Relaxed structures: P63/mcm Hf5Ge3(10-10) on P-4m2 InGaSb2(100) [zincblende (110)]

2 cells of Hf5Ge3(10-10) on 3 of InGaSb2(100), with [1-210] along [011]; the film is strained by −0.2% and −2.2% in the plane and +1.0% along its normal. The learned potential PET-MAD placed the film on the substrate, for up to three pairs of terminations. DFT then relaxed up to 6 Å on each side of the interface, with the rest of the substrate held and the rest of the film rigid, and the same atoms of each slab alone.

The interface (15 Ga, 24 Ge, 40 Hf, 15 In and 30 Sb atoms), relaxed in r2SCAN+rVV10:
124
Lattice="4.4447 6.3882 0 -8.8893 6.3882 0 0 0 48" pbc="T T F"
Sb -2.229 4.46 6.776
Sb 2.215 4.46 6.776
Sb -2.229 10.848 6.776
In -4.452 5.939 7.527
In -0.007 5.939 7.527
In -4.452 12.327 7.527
Sb 0.003 1.752 9.219
Ga -2.217 3.246 9.159
Ga 2.228 3.246 9.159
Sb -4.441 8.14 9.219
Sb 0.003 8.14 9.219
Ga -2.217 9.634 9.159
In 0 0 11.436
Sb -2.222 4.681 11.436
Sb 2.222 4.681 11.436
In -4.445 6.388 11.436
In 0 6.388 11.436
Sb -2.222 11.069 11.436
Sb 0 1.708 13.658
Ga -2.222 3.194 13.658
Ga 2.222 3.194 13.658
Sb -4.445 8.096 13.658
Sb 0 8.096 13.658
Ga -2.222 9.582 13.658
In 0 0 15.881
Sb -2.222 4.681 15.881
Sb 2.222 4.681 15.881
In -4.445 6.388 15.881
In 0 6.388 15.881
Sb -2.222 11.069 15.881
Sb 0 1.708 18.103
Ga -2.222 3.194 18.103
Ga 2.222 3.194 18.103
Sb -4.445 8.096 18.103
Sb 0 8.096 18.103
Ga -2.222 9.582 18.103
In 0 0 20.325
Sb -2.222 4.681 20.325
Sb 2.222 4.681 20.325
In -4.445 6.388 20.325
In 0 6.388 20.325
Sb -2.222 11.069 20.325
Sb 0.035 1.748 22.504
Ga -2.221 3.167 22.506
Sb -4.411 8.139 22.544
Ga 2.253 3.243 22.573
Sb 0.006 8.068 22.567
Ga -2.174 9.6 22.563
In -8.853 6.363 24.641
Sb -2.272 4.597 24.727
In -0.03 6.292 24.749
In -4.431 6.42 24.75
Sb 2.265 4.687 24.822
Sb -2.187 11.06 24.82
Sb 0.236 1.704 26.839
Ga -2.247 3.107 26.923
Sb -0.391 7.859 27.107
Sb -4.148 8.11 27.054
Ga 2.288 3.591 27.29
Ga -5.933 4.436 27.429
Hf -8.335 6.285 29.138
Hf -3.896 3.179 29.162
Hf -0.522 3.21 29.173
Hf -5.009 6.332 29.21
Hf -2.25 7.945 29.47
Hf -4.516 9.545 29.462
Hf -0.015 6.363 29.624
Hf 2.205 4.771 29.793
Ge -2.461 5.242 30.023
Ge 2.455 7.504 30.016
Ge -6.9 8.358 30.097
Ge -2.047 10.62 30.139
Ge 0.229 4.317 31.615
Ge -4.204 7.538 31.563
Ge -0.303 8.404 31.564
Ge -4.678 11.559 31.598
Hf -0.018 1.545 31.974
Hf -2.242 3.16 31.962
Hf -4.452 4.761 31.979
Hf -6.673 6.333 31.997
Hf -1.669 6.347 32.565
Hf 1.647 6.37 32.572
Hf -6.131 9.533 32.571
Hf -2.798 9.536 32.607
Ge -1.623 1.671 34.285
Hf 0.035 3.963 34.285
Ge -2.839 4.643 34.285
Ge -6.067 4.865 34.285
Hf -4.41 7.158 34.285
Ge -7.284 7.837 34.285
Hf -0.049 8.738 34.285
Hf -4.494 11.932 34.285
Hf -1.676 6.327 36.047
Hf 1.661 6.376 36.048
Hf -6.121 9.521 36.047
Hf -2.784 9.57 36.048
Hf -0.008 1.561 36.577
Hf -2.23 3.159 36.59
Hf -4.453 4.755 36.577
Hf -6.675 6.353 36.59
Ge 0.247 4.304 36.999
Ge -4.198 7.498 36.999
Ge -0.261 8.397 36.998
Ge -4.705 11.591 36.998
Ge -2.486 5.196 38.516
Ge 2.47 7.503 38.516
Ge -6.93 8.39 38.516
Ge -1.975 10.697 38.516
Hf 2.215 4.754 38.938
Hf -0.008 6.35 38.929
Hf -2.23 7.948 38.938
Hf -4.453 9.544 38.929
Hf -3.897 3.15 39.538
Hf -0.567 3.161 39.535
Hf -8.341 6.344 39.538
Hf -5.012 6.355 39.535
Hf -2.201 5.616 41.145
Hf 2.183 7.081 41.145
Hf -6.645 8.81 41.145
Hf -2.262 10.275 41.145
Ge 0.588 4.821 41.256
Ge -0.602 7.875 41.259
Ge -3.857 8.015 41.256
Ge -5.046 11.069 41.259

The strained slab of P63/mcm Hf5Ge3(10-10) alone (24 Ge and 40 Hf atoms), relaxed in r2SCAN+rVV10:
64
Lattice="4.4447 6.3882 0 -8.8893 6.3882 0 0 0 25.6" pbc="T T F"
Hf -3.938 3.088 6.829
Hf -0.446 3.352 6.83
Hf -8.382 6.283 6.829
Hf -4.891 6.546 6.83
Hf 2.253 4.817 7.282
Ge -2.451 5.252 7.308
Hf 0.03 6.415 7.281
Ge 2.512 7.577 7.312
Hf -2.192 8.011 7.282
Ge -6.895 8.446 7.309
Hf -4.414 9.609 7.281
Ge -1.933 10.771 7.312
Ge 0.302 4.384 9.214
Ge -4.143 7.578 9.214
Ge -0.24 8.445 9.213
Ge -4.685 11.639 9.213
Hf 0.031 1.624 9.486
Hf -2.192 3.221 9.488
Hf -4.414 4.818 9.486
Hf -6.636 6.415 9.488
Hf -1.661 6.35 10.052
Hf 1.723 6.48 10.054
Hf -6.106 9.544 10.053
Hf -2.722 9.674 10.054
Ge -1.583 1.736 11.843
Hf 0.074 4.028 11.844
Ge -2.8 4.707 11.843
Ge -6.028 4.93 11.843
Hf -4.371 7.222 11.844
Ge -7.245 7.901 11.843
Hf -0.01 8.802 11.843
Hf -4.455 11.996 11.843
Hf -1.637 6.391 13.605
Hf 1.7 6.44 13.606
Hf -6.082 9.585 13.605
Hf -2.745 9.634 13.606
Hf 0.031 1.625 14.135
Hf -2.191 3.223 14.148
Hf -4.414 4.819 14.135
Hf -6.635 6.417 14.148
Ge 0.286 4.368 14.558
Ge -4.159 7.562 14.558
Ge -0.221 8.461 14.556
Ge -4.666 11.655 14.556
Ge -2.447 5.26 16.074
Ge 2.509 7.568 16.074
Ge -6.891 8.454 16.074
Ge -1.936 10.762 16.074
Hf 2.254 4.819 16.497
Hf 0.031 6.414 16.487
Hf -2.191 8.013 16.497
Hf -4.414 9.608 16.487
Hf -3.858 3.215 17.096
Hf -0.528 3.225 17.093
Hf -8.302 6.409 17.096
Hf -4.973 6.419 17.093
Hf -2.162 5.681 18.703
Hf 2.222 7.145 18.703
Hf -6.606 8.875 18.703
Hf -2.223 10.339 18.703
Ge 0.627 4.885 18.814
Ge -0.563 7.939 18.817
Ge -3.818 8.079 18.814
Ge -5.007 11.133 18.817

The interface (15 Ga, 24 Ge, 40 Hf, 15 In and 30 Sb atoms), relaxed in r2SCAN+rVV10:
124
Lattice="4.4447 6.3882 0 -8.8893 6.3882 0 0 0 48" pbc="T T F"
Sb -0.003 1.559 6.645
Sb -4.447 7.947 6.645
Sb -0.003 7.947 6.645
Ga -2.225 2.757 7.506
Ga -6.67 9.146 7.506
Ga -2.225 9.146 7.506
In 0.003 0.08 9.078
In -4.442 6.468 9.078
In 0.003 6.468 9.078
Sb -2.223 4.736 9.238
Sb 2.222 4.736 9.238
Sb -2.223 11.124 9.238
Sb 0 1.708 11.406
Ga -2.222 3.194 11.406
Ga 2.222 3.194 11.406
Sb -4.445 8.096 11.406
Sb 0 8.096 11.406
Ga -2.222 9.582 11.406
In 0 0 13.628
Sb -2.222 4.681 13.628
Sb 2.222 4.681 13.628
In -4.445 6.388 13.628
In 0 6.388 13.628
Sb -2.222 11.069 13.628
Sb 0 1.708 15.851
Ga -2.222 3.194 15.851
Ga 2.222 3.194 15.851
Sb -4.445 8.096 15.851
Sb 0 8.096 15.851
Ga -2.222 9.582 15.851
In 0 0 18.073
Sb -2.222 4.681 18.073
Sb 2.222 4.681 18.073
In -4.445 6.388 18.073
In 0 6.388 18.073
Sb -2.222 11.069 18.073
Sb 0 1.708 20.295
Ga -2.222 3.194 20.295
Ga 2.222 3.194 20.295
Sb -4.445 8.096 20.295
Sb 0 8.096 20.295
Ga -2.222 9.582 20.295
Sb -2.218 4.711 22.516
Sb 2.203 4.65 22.522
In 0.021 6.389 22.521
Sb -2.208 11.088 22.473
In -4.464 12.737 22.476
In -4.443 6.428 22.557
Ga -2.254 9.583 24.647
Sb -0.078 1.64 24.703
Ga 2.138 3.133 24.723
Ga -2.244 3.236 24.739
Sb -0.02 8.097 24.74
Sb -4.469 8.114 24.801
Sb -6.383 4.594 26.865
In -4.468 12.695 26.901
Sb 1.844 4.33 27.141
Sb -1.986 4.56 27.116
In -4.416 6.762 27.264
In 0.703 7.224 27.319
Hf -1.753 9.208 29.248
Hf -2.802 2.854 29.319
Hf 2.743 6.046 29.282
Hf -7.171 6.091 29.28
Hf -0.047 4.434 29.52
Hf -2.306 6.065 29.542
Hf -6.694 9.236 29.66
Hf -4.479 7.676 29.977
Ge -0.259 1.737 30.119
Ge -4.249 10.416 30.105
Ge -4.688 4.863 30.169
Ge 0.142 7.146 30.221
Ge -1.992 4.044 31.659
Ge 1.89 4.889 31.659
Ge -6.485 7.218 31.727
Ge -2.458 8.06 31.716
Hf 2.18 7.646 32.071
Hf -0.025 9.237 32.104
Hf -2.264 10.83 32.075
Hf -4.497 12.444 32.074
Hf 0.517 2.848 32.667
Hf -3.932 6.032 32.669
Hf -0.594 6.042 32.707
Hf -5.044 9.27 32.667
Ge -0.646 1.149 34.388
Hf -2.216 3.664 34.389
Ge -5.09 4.344 34.388
Hf 2.145 5.245 34.388
Hf -6.661 6.859 34.389
Ge 0.571 7.761 34.388
Hf -2.3 8.439 34.388
Ge -3.873 10.955 34.388
Hf 0.517 2.834 36.15
Hf -3.927 6.028 36.15
Hf -0.59 6.077 36.151
Hf -5.034 9.271 36.151
Hf 2.186 7.65 36.68
Hf -0.036 9.248 36.693
Hf -2.259 10.844 36.68
Hf -4.481 12.442 36.693
Ge -2.004 4.005 37.103
Ge 1.933 4.904 37.101
Ge -6.449 7.199 37.103
Ge -2.511 8.098 37.101
Ge -0.292 1.703 38.619
Ge -4.737 4.897 38.619
Ge 0.219 7.204 38.619
Ge -4.226 10.398 38.619
Hf -0.036 4.455 39.042
Hf -2.259 6.051 39.032
Hf -4.481 7.649 39.042
Hf -6.704 9.245 39.032
Hf -2.818 2.862 39.638
Hf 2.742 6.045 39.642
Hf -7.263 6.056 39.638
Hf -1.703 9.239 39.642
Hf -0.007 2.123 41.248
Hf -4.451 5.317 41.248
Hf -0.068 6.782 41.249
Hf -4.513 9.976 41.249
Ge 1.592 4.382 41.362
Ge -1.663 4.522 41.359
Ge -2.853 7.576 41.362
Ge -6.108 7.716 41.359

The interface (15 Ga, 24 Ge, 40 Hf, 15 In and 30 Sb atoms), relaxed in r2SCAN+rVV10:
124
Lattice="4.4447 6.3882 0 -8.8893 6.3882 0 0 0 48" pbc="T T F"
Sb -2.229 4.46 6.775
Sb 2.215 4.46 6.775
Sb -2.229 10.848 6.775
In -4.452 5.939 7.525
In -0.007 5.939 7.525
In -4.452 12.327 7.525
Sb 0.003 1.752 9.217
Ga -2.217 3.246 9.157
Ga 2.228 3.246 9.157
Sb -4.441 8.14 9.217
Sb 0.003 8.14 9.217
Ga -2.217 9.634 9.157
In 0 0 11.434
Sb -2.222 4.681 11.434
Sb 2.222 4.681 11.434
In -4.445 6.388 11.434
In 0 6.388 11.434
Sb -2.222 11.069 11.434
Sb 0 1.708 13.657
Ga -2.222 3.194 13.657
Ga 2.222 3.194 13.657
Sb -4.445 8.096 13.657
Sb 0 8.096 13.657
Ga -2.222 9.582 13.657
In 0 0 15.879
Sb -2.222 4.681 15.879
Sb 2.222 4.681 15.879
In -4.445 6.388 15.879
In 0 6.388 15.879
Sb -2.222 11.069 15.879
Sb 0 1.708 18.102
Ga -2.222 3.194 18.102
Ga 2.222 3.194 18.102
Sb -4.445 8.096 18.102
Sb 0 8.096 18.102
Ga -2.222 9.582 18.102
In 0 0 20.324
Sb -2.222 4.681 20.324
Sb 2.222 4.681 20.324
In -4.445 6.388 20.324
In 0 6.388 20.324
Sb -2.222 11.069 20.324
Sb 0.029 8.159 22.504
Ga -2.227 9.57 22.505
Sb -0.033 1.696 22.561
Ga -2.196 3.243 22.551
Ga 2.19 3.187 22.555
Sb -4.46 8.102 22.557
In -4.41 6.323 24.72
In 0.132 6.493 24.722
Sb -2.282 11.119 24.653
Sb -2.093 4.757 24.753
In 4.289 6.34 24.753
Sb 2.146 4.541 24.883
Ga -2.192 9.605 26.766
Sb 0.194 8.352 26.893
Sb -4.171 7.726 27.15
Sb 0.503 1.203 27.222
Ga -1.823 3.674 27.166
Ga 0.968 4.11 27.226
Ge -1.611 1.189 28.872
Ge -5.99 4.594 28.851
Ge -2.16 5.463 28.873
Ge -6.441 8.681 28.912
Hf 0.387 6.418 29.134
Hf -1.772 8.123 29.151
Hf -3.957 9.755 29.216
Hf 2.689 4.931 29.313
Hf -3.472 3.233 29.575
Hf -0.204 3.408 29.639
Hf -4.554 6.546 29.782
Hf -7.875 6.524 29.892
Ge 1.021 4.998 31.514
Hf -1.835 5.64 31.543
Ge -0.156 7.97 31.471
Ge -3.373 8.216 31.518
Hf -1.706 10.478 31.541
Hf 2.745 7.313 31.563
Hf -6.295 8.846 31.559
Ge -4.6 11.151 31.555
Hf -3.438 3.247 33.274
Hf -0.104 3.304 33.29
Hf -7.886 6.452 33.306
Hf -4.544 6.509 33.272
Hf 2.672 4.883 33.824
Hf 0.45 6.48 33.836
Hf -1.773 8.077 33.824
Hf -3.995 9.674 33.836
Ge -1.518 1.241 34.234
Ge -5.963 4.435 34.234
Ge -2.03 5.33 34.234
Ge -6.475 8.524 34.234
Ge 0.704 4.436 35.764
Ge -3.741 7.63 35.764
Ge 0.19 8.524 35.763
Ge -4.255 11.718 35.763
Hf 0.449 1.689 36.173
Hf -1.774 3.284 36.162
Hf -3.996 4.883 36.173
Hf -6.219 6.479 36.162
Hf -1.22 6.462 36.71
Hf 2.111 6.498 36.712
Hf -5.665 9.656 36.71
Hf -2.334 9.692 36.712
Ge -1.175 1.767 38.488
Hf 0.514 4.129 38.453
Ge -2.371 4.797 38.479
Ge -5.619 4.961 38.488
Hf -3.93 7.323 38.453
Ge -6.816 7.992 38.479
Hf 0.388 8.831 38.453
Hf -4.057 12.025 38.453
Hf -1.219 6.459 40.292
Hf 2.119 6.51 40.31
Hf -5.663 9.653 40.292
Hf -2.325 9.704 40.31
Hf 0.455 1.694 40.784
Hf -1.776 3.285 40.782
Hf -3.99 4.888 40.784
Hf -6.22 6.479 40.782
Ge 0.703 4.421 41.225
Ge -3.742 7.615 41.225
Ge 0.191 8.546 41.224
Ge -4.253 11.74 41.224

The strained slab of P63/mcm Hf5Ge3(10-10) alone (24 Ge and 40 Hf atoms), relaxed in r2SCAN+rVV10:
64
Lattice="4.4447 6.3882 0 -8.8893 6.3882 0 0 0 25.6" pbc="T T F"
Ge -1.548 1.251 6.591
Ge -5.995 4.447 6.587
Ge -2.03 5.391 6.59
Ge -6.478 8.585 6.59
Hf 2.657 4.916 7.018
Hf 0.435 6.513 7.036
Hf -1.787 8.113 7.015
Hf -4.011 9.705 7.036
Hf -3.449 3.32 7.545
Hf -0.136 3.325 7.547
Hf -7.893 6.509 7.54
Hf -4.579 6.518 7.545
Ge 1.043 5.007 9.318
Hf -1.84 5.681 9.347
Hf 2.708 7.342 9.347
Ge -0.174 8.018 9.316
Ge -3.401 8.2 9.317
Hf -6.283 8.872 9.348
Hf -1.735 10.539 9.345
Ge -4.618 11.211 9.316
Hf -3.454 3.29 11.101
Hf -0.117 3.345 11.107
Hf -7.899 6.483 11.105
Hf -4.559 6.536 11.106
Hf 2.657 4.914 11.625
Hf 0.435 6.511 11.637
Hf -1.787 8.108 11.625
Hf -4.009 9.705 11.637
Ge -1.532 1.272 12.035
Ge -5.977 4.466 12.035
Ge -2.044 5.361 12.035
Ge -6.489 8.555 12.035
Ge 0.689 4.467 13.565
Ge -3.755 7.661 13.565
Ge 0.175 8.555 13.564
Ge -4.269 11.749 13.564
Hf 0.435 1.72 13.974
Hf -1.789 3.316 13.963
Hf -4.01 4.914 13.974
Hf -6.233 6.51 13.963
Hf -1.235 6.493 14.512
Hf 2.096 6.529 14.513
Hf -5.679 9.687 14.512
Hf -2.348 9.723 14.513
Ge -1.189 1.798 16.289
Hf 0.5 4.16 16.254
Ge -2.385 4.828 16.28
Ge -5.633 4.992 16.289
Hf -3.944 7.354 16.254
Ge -6.83 8.023 16.28
Hf 0.373 8.862 16.254
Hf -4.071 12.056 16.254
Hf -1.233 6.49 18.093
Hf 2.105 6.541 18.111
Hf -5.678 9.684 18.093
Hf -2.34 9.735 18.111
Hf 0.441 1.725 18.585
Hf -1.79 3.316 18.583
Hf -4.004 4.919 18.585
Hf -6.235 6.51 18.583
Ge 0.688 4.452 19.026
Ge -3.756 7.646 19.026
Ge 0.177 8.577 19.025
Ge -4.268 11.771 19.025
